Relaxed structures from a DFT study of butanal adsorbed on bare Ru(0001)

They can include metastable forms and reference structures, such as a clean host or a free molecule. Learned potentials proposed many of the starting structures, and made any amorphous part.

A slab (C4H8ORu64), relaxed in r2SCAN+rVV10 with the first 32 atoms held:
77
Lattice="10.788 0 0 -5.394 9.3427 0 0 0 27" pbc="T T F"
Ru 0 1.557 5
Ru 2.697 1.557 5
Ru 5.394 1.557 5
Ru 8.091 1.557 5
Ru -1.349 3.893 5
Ru 1.349 3.893 5
Ru 4.045 3.893 5
Ru 6.743 3.893 5
Ru -2.697 6.229 5
Ru 0 6.229 5
Ru 2.697 6.229 5
Ru 5.394 6.229 5
Ru -4.045 8.564 5
Ru -1.349 8.564 5
Ru 1.349 8.564 5
Ru 4.045 8.564 5
Ru 1.349 0.779 7.126
Ru 4.045 0.779 7.126
Ru 6.743 0.779 7.126
Ru 9.44 0.779 7.126
Ru 0 3.114 7.126
Ru 2.697 3.114 7.126
Ru 5.394 3.114 7.126
Ru 8.091 3.114 7.126
Ru -1.349 5.45 7.126
Ru 1.349 5.45 7.126
Ru 4.045 5.45 7.126
Ru 6.743 5.45 7.126
Ru -2.697 7.786 7.126
Ru 0 7.786 7.126
Ru 2.697 7.786 7.126
Ru 5.394 7.786 7.126
Ru 2.706 1.549 9.222
Ru 8.092 1.548 9.244
Ru 0.016 1.553 9.236
Ru -1.337 3.891 9.245
Ru 1.351 3.889 9.247
Ru -2.687 6.224 9.247
Ru 0.007 6.224 9.241
Ru 2.707 6.224 9.245
Ru 5.403 6.213 9.248
Ru -1.348 8.562 9.246
Ru 1.361 8.557 9.246
Ru 4.048 8.557 9.247
Ru 5.405 1.548 9.251
Ru 4.057 3.888 9.258
Ru 6.754 3.888 9.252
Ru -4.038 8.571 9.269
Ru 4.053 0.77 11.289
Ru 6.726 0.772 11.294
Ru 9.431 0.761 11.341
Ru 0.025 3.131 11.326
Ru 2.732 3.136 11.278
Ru 5.42 3.109 11.297
Ru 8.07 3.126 11.288
Ru -1.347 5.448 11.293
Ru 4.042 5.427 11.287
Ru 6.762 5.426 11.291
Ru 1.357 5.473 11.291
Ru 5.397 7.741 11.301
Ru -2.666 7.781 11.293
Ru -0.001 7.783 11.296
Ru 2.674 7.764 11.289
Ru 1.308 0.755 11.396
C 0.028 0.936 13.125
H 9.615 1.054 13.132
O 0.653 2.131 13.085
H 5.594 7.496 13.35
H 4.091 8.067 14.115
C 5.176 8.02 14.25
C 0.371 0.07 14.321
H 1.463 0.027 14.399
H 0.005 0.579 15.223
H 5.114 6.142 15.321
C 5.535 7.141 15.437
H 6.618 7.044 15.534
H 5.147 7.569 16.364

A slab (C4H8ORu64), relaxed in r2SCAN+rVV10 with the first 32 atoms held:
77
Lattice="10.788 0 0 -5.394 9.3427 0 0 0 27" pbc="T T F"
Ru 0 1.557 5
Ru 2.697 1.557 5
Ru 5.394 1.557 5
Ru 8.091 1.557 5
Ru -1.349 3.893 5
Ru 1.349 3.893 5
Ru 4.045 3.893 5
Ru 6.743 3.893 5
Ru -2.697 6.229 5
Ru 0 6.229 5
Ru 2.697 6.229 5
Ru 5.394 6.229 5
Ru -4.045 8.564 5
Ru -1.349 8.564 5
Ru 1.349 8.564 5
Ru 4.045 8.564 5
Ru 1.349 0.779 7.126
Ru 4.045 0.779 7.126
Ru 6.743 0.779 7.126
Ru 9.44 0.779 7.126
Ru 0 3.114 7.126
Ru 2.697 3.114 7.126
Ru 5.394 3.114 7.126
Ru 8.091 3.114 7.126
Ru -1.349 5.45 7.126
Ru 1.349 5.45 7.126
Ru 4.045 5.45 7.126
Ru 6.743 5.45 7.126
Ru -2.697 7.786 7.126
Ru 0 7.786 7.126
Ru 2.697 7.786 7.126
Ru 5.394 7.786 7.126
Ru 2.706 1.55 9.248
Ru 5.404 1.554 9.248
Ru 1.353 3.881 9.222
Ru 4.053 3.89 9.244
Ru 6.752 3.892 9.248
Ru 0.01 6.222 9.226
Ru 2.706 6.226 9.229
Ru -1.336 8.569 9.249
Ru 0.006 1.545 9.251
Ru 8.098 1.555 9.252
Ru -1.347 3.895 9.254
Ru -2.686 6.213 9.258
Ru 5.405 6.226 9.253
Ru -4.046 8.561 9.256
Ru 1.351 8.57 9.251
Ru 4.058 8.564 9.257
Ru 1.349 0.79 11.298
Ru 4.045 0.794 11.296
Ru 6.739 0.791 11.296
Ru 9.441 0.791 11.302
Ru 0.003 3.08 11.285
Ru 2.703 3.104 11.286
Ru 5.395 3.115 11.298
Ru 8.098 3.123 11.301
Ru 1.377 5.432 11.303
Ru 4.064 5.439 11.298
Ru 6.736 5.445 11.302
Ru -2.733 7.804 11.283
Ru -0.031 7.787 11.324
Ru 2.716 7.803 11.298
Ru 5.398 7.786 11.3
Ru -1.331 5.484 11.361
O -0.414 6.559 13.008
C 0.805 5.909 13.289
H 2.101 7.663 13.385
H 3.492 5.509 13.63
H 0.605 4.982 13.843
C 1.802 6.785 14.02
H 4.41 7.725 14.343
C 3.049 6.053 14.488
H 1.3 7.264 14.875
C 4.091 6.984 15.084
H 2.767 5.273 15.203
H 4.976 6.434 15.406
H 3.692 7.525 15.945

A slab (C4H8ORu64), relaxed in r2SCAN+rVV10 with the first 32 atoms held:
77
Lattice="10.788 0 0 -5.394 9.3427 0 0 0 27" pbc="T T F"
Ru 0 1.557 5
Ru 2.697 1.557 5
Ru 5.394 1.557 5
Ru 8.091 1.557 5
Ru -1.349 3.893 5
Ru 1.349 3.893 5
Ru 4.045 3.893 5
Ru 6.743 3.893 5
Ru -2.697 6.229 5
Ru 0 6.229 5
Ru 2.697 6.229 5
Ru 5.394 6.229 5
Ru -4.045 8.564 5
Ru -1.349 8.564 5
Ru 1.349 8.564 5
Ru 4.045 8.564 5
Ru 1.349 0.779 7.126
Ru 4.045 0.779 7.126
Ru 6.743 0.779 7.126
Ru 9.44 0.779 7.126
Ru 0 3.114 7.126
Ru 2.697 3.114 7.126
Ru 5.394 3.114 7.126
Ru 8.091 3.114 7.126
Ru -1.349 5.45 7.126
Ru 1.349 5.45 7.126
Ru 4.045 5.45 7.126
Ru 6.743 5.45 7.126
Ru -2.697 7.786 7.126
Ru 0 7.786 7.126
Ru 2.697 7.786 7.126
Ru 5.394 7.786 7.126
Ru 0.01 1.553 9.242
Ru 2.7 1.554 9.239
Ru 5.41 1.557 9.247
Ru -1.349 3.893 9.248
Ru 1.362 3.887 9.241
Ru 4.053 3.889 9.25
Ru 2.71 6.223 9.248
Ru 5.394 6.22 9.246
Ru -4.04 8.544 9.216
Ru -1.343 8.556 9.25
Ru 1.355 8.564 9.24
Ru 4.059 8.56 9.246
Ru 8.098 1.55 9.256
Ru 6.749 3.885 9.253
Ru -2.681 6.22 9.251
Ru 0.005 6.224 9.252
Ru 1.343 0.765 11.316
Ru 4.062 0.771 11.31
Ru 6.764 0.775 11.3
Ru 9.417 0.765 11.291
Ru 0.051 3.13 11.33
Ru 2.636 3.13 11.337
Ru 5.426 3.131 11.287
Ru 8.081 3.11 11.295
Ru -1.353 5.465 11.298
Ru 1.359 5.5 11.287
Ru 4.057 5.46 11.298
Ru 6.747 5.454 11.296
Ru -2.7 7.753 11.287
Ru 0.01 7.778 11.291
Ru 2.699 7.799 11.297
Ru 5.393 7.767 11.29
O 1.326 2.863 13.038
H 3.92 0.343 13.184
C 1.26 1.484 13.329
H 3.967 2.139 13.605
H 0.251 1.252 13.7
C 3.74 1.135 13.982
C 2.276 1.031 14.36
H -3.359 9.336 14.618
H 5.747 0.832 14.73
C 4.717 0.769 15.087
H 2.115 1.632 15.268
H -0.852 9.094 15.443
H 4.606 1.452 15.932

A slab (C4H8ORu64), relaxed in r2SCAN+rVV10 with the first 32 atoms held:
77
Lattice="10.788 0 0 -5.394 9.3427 0 0 0 27" pbc="T T F"
Ru 0 1.557 5
Ru 2.697 1.557 5
Ru 5.394 1.557 5
Ru 8.091 1.557 5
Ru -1.349 3.893 5
Ru 1.349 3.893 5
Ru 4.045 3.893 5
Ru 6.743 3.893 5
Ru -2.697 6.229 5
Ru 0 6.229 5
Ru 2.697 6.229 5
Ru 5.394 6.229 5
Ru -4.045 8.564 5
Ru -1.349 8.564 5
Ru 1.349 8.564 5
Ru 4.045 8.564 5
Ru 1.349 0.779 7.126
Ru 4.045 0.779 7.126
Ru 6.743 0.779 7.126
Ru 9.44 0.779 7.126
Ru 0 3.114 7.126
Ru 2.697 3.114 7.126
Ru 5.394 3.114 7.126
Ru 8.091 3.114 7.126
Ru -1.349 5.45 7.126
Ru 1.349 5.45 7.126
Ru 4.045 5.45 7.126
Ru 6.743 5.45 7.126
Ru -2.697 7.786 7.126
Ru 0 7.786 7.126
Ru 2.697 7.786 7.126
Ru 5.394 7.786 7.126
Ru 5.398 1.548 9.249
Ru 2.703 1.552 9.243
Ru 8.102 1.551 9.244
Ru 1.358 3.887 9.247
Ru 4.052 3.887 9.249
Ru 6.754 3.885 9.244
Ru 0.009 6.222 9.242
Ru 2.701 6.221 9.248
Ru 5.403 6.224 9.249
Ru -1.34 8.56 9.24
Ru 1.353 8.557 9.245
Ru 4.055 8.56 9.242
Ru 0.01 1.547 9.258
Ru -1.342 3.889 9.254
Ru -2.687 6.224 9.257
Ru -4.038 8.559 9.25
Ru 9.4 0.748 11.283
Ru 1.35 0.761 11.345
Ru 4.066 0.78 11.29
Ru 6.747 0.777 11.296
Ru -0.006 3.124 11.335
Ru 2.746 3.139 11.284
Ru 5.398 3.108 11.295
Ru 8.071 3.107 11.289
Ru 4.043 5.444 11.297
Ru 6.747 5.445 11.294
Ru -1.354 5.468 11.299
Ru 1.37 5.465 11.294
Ru -2.681 7.764 11.287
Ru 0.002 7.783 11.297
Ru 2.698 7.784 11.295
Ru 5.389 7.763 11.29
H -0.651 2.5 13.268
H 0.933 3.384 13.314
O 1.358 0.745 13.465
C 0.213 2.785 13.954
H -1.693 4.84 14
H -0.098 5.574 14.204
C 0.901 1.54 14.295
C -0.858 4.965 14.701
C -0.296 3.618 15.126
H 1.03 1.285 15.358
H -1.231 5.526 15.559
H -1.063 3.044 15.657
H 0.53 3.769 15.829

A slab (C4H8ORu64), relaxed in rev-vdW-DF2 with the first 32 atoms held:
77
Lattice="10.8452 0 0 -5.4226 9.3922 0 0 0 27.1431" pbc="T T F"
Ru 0 1.565 5.026
Ru 2.711 1.565 5.026
Ru 5.423 1.565 5.026
Ru 8.134 1.565 5.026
Ru -1.356 3.914 5.026
Ru 1.356 3.914 5.026
Ru 4.066 3.914 5.026
Ru 6.779 3.914 5.026
Ru -2.711 6.262 5.026
Ru 0 6.262 5.026
Ru 2.711 6.262 5.026
Ru 5.423 6.262 5.026
Ru -4.066 8.609 5.026
Ru -1.356 8.609 5.026
Ru 1.356 8.609 5.026
Ru 4.066 8.609 5.026
Ru 1.356 0.783 7.164
Ru 4.066 0.783 7.164
Ru 6.779 0.783 7.164
Ru 9.49 0.783 7.164
Ru 0 3.131 7.164
Ru 2.711 3.131 7.164
Ru 5.423 3.131 7.164
Ru 8.134 3.131 7.164
Ru -1.356 5.479 7.164
Ru 1.356 5.479 7.164
Ru 4.066 5.479 7.164
Ru 6.779 5.479 7.164
Ru -2.711 7.827 7.164
Ru 0 7.827 7.164
Ru 2.711 7.827 7.164
Ru 5.423 7.827 7.164
Ru 0.013 1.563 9.283
Ru 2.719 1.559 9.272
Ru 5.432 1.557 9.299
Ru 8.134 1.557 9.294
Ru -1.346 3.912 9.291
Ru 1.357 3.91 9.296
Ru 4.075 3.908 9.305
Ru 6.788 3.909 9.299
Ru 5.431 6.247 9.295
Ru -2.702 6.257 9.294
Ru 0.006 6.257 9.289
Ru 2.719 6.258 9.293
Ru -4.06 8.617 9.319
Ru -1.356 8.608 9.293
Ru 1.366 8.603 9.293
Ru 4.067 8.602 9.296
Ru 4.07 0.776 11.35
Ru 8.113 3.142 11.349
Ru 2.746 3.155 11.341
Ru 4.063 5.459 11.349
Ru 1.317 0.749 11.441
Ru 6.763 0.776 11.356
Ru 9.483 0.766 11.4
Ru 0.021 3.149 11.389
Ru 5.446 3.124 11.358
Ru -1.353 5.476 11.354
Ru 1.361 5.502 11.352
Ru 6.795 5.459 11.352
Ru -2.683 7.82 11.354
Ru -0.001 7.825 11.357
Ru 2.689 7.806 11.351
Ru 5.425 7.781 11.36
C 0.036 0.965 13.191
H 9.669 1.043 13.206
O 0.618 2.191 13.164
H 5.575 7.579 13.436
H 4.132 8.159 14.312
C 0.408 0.113 14.396
H 1.51 0.064 14.448
C 5.232 8.11 14.373
H 0.069 0.647 15.305
H 5.235 6.228 15.461
C 5.676 7.232 15.537
H -4.075 7.123 15.552
H 5.363 7.67 16.497

A slab (C4H8ORu64), relaxed in vdW-DF2 with the first 32 atoms held:
77
Lattice="11.1785 0 0 -5.5893 9.6809 0 0 0 27.9774" pbc="T T F"
Ru 0 1.613 5.181
Ru 2.795 1.613 5.181
Ru 5.589 1.613 5.181
Ru 8.384 1.613 5.181
Ru -1.398 4.034 5.181
Ru 1.398 4.034 5.181
Ru 4.191 4.034 5.181
Ru 6.987 4.034 5.181
Ru -2.795 6.455 5.181
Ru 0 6.455 5.181
Ru 2.795 6.455 5.181
Ru 5.589 6.455 5.181
Ru -4.191 8.874 5.181
Ru -1.398 8.874 5.181
Ru 1.398 8.874 5.181
Ru 4.191 8.874 5.181
Ru 1.398 0.807 7.384
Ru 4.191 0.807 7.384
Ru 6.987 0.807 7.384
Ru 9.782 0.807 7.384
Ru 0 3.227 7.384
Ru 2.795 3.227 7.384
Ru 5.589 3.227 7.384
Ru 8.384 3.227 7.384
Ru -1.398 5.647 7.384
Ru 1.398 5.647 7.384
Ru 4.191 5.647 7.384
Ru 6.987 5.647 7.384
Ru -2.795 8.068 7.384
Ru 0 8.068 7.384
Ru 2.795 8.068 7.384
Ru 5.589 8.068 7.384
Ru 0.007 1.612 9.575
Ru 2.798 1.612 9.57
Ru 5.594 1.61 9.585
Ru 8.392 1.608 9.584
Ru -1.397 4.032 9.587
Ru 1.405 4.031 9.574
Ru 4.201 4.031 9.586
Ru 6.993 4.025 9.585
Ru -2.779 6.442 9.587
Ru 0.003 6.447 9.582
Ru 2.804 6.447 9.581
Ru 5.588 6.443 9.579
Ru -4.19 8.853 9.552
Ru -1.396 8.87 9.579
Ru 1.402 8.873 9.577
Ru 4.204 8.871 9.577
Ru 1.396 0.773 11.723
Ru 4.223 0.796 11.696
Ru 6.989 0.801 11.709
Ru 9.751 0.788 11.697
Ru 2.761 3.243 11.748
Ru 5.604 3.227 11.699
Ru 8.376 3.221 11.703
Ru -1.396 5.65 11.708
Ru 6.988 5.643 11.701
Ru 1.402 5.706 11.698
Ru 4.2 5.654 11.706
Ru 5.578 8.048 11.695
Ru -2.789 8.05 11.7
Ru 0.003 8.073 11.703
Ru 2.798 8.078 11.701
Ru 0.045 3.249 11.753
O 1.406 2.858 13.486
C 1.397 1.476 13.818
H 3.52 1.239 14.203
H 0.429 1.214 14.258
H -3.142 8.608 14.272
C 2.561 1.049 14.712
C -3.094 9.257 15.161
H -0.954 8.961 15.458
H 2.561 1.701 15.599
H -4.027 9.083 15.709
C -1.887 8.839 16.018
H -1.963 7.792 16.316
H -1.817 9.446 16.925
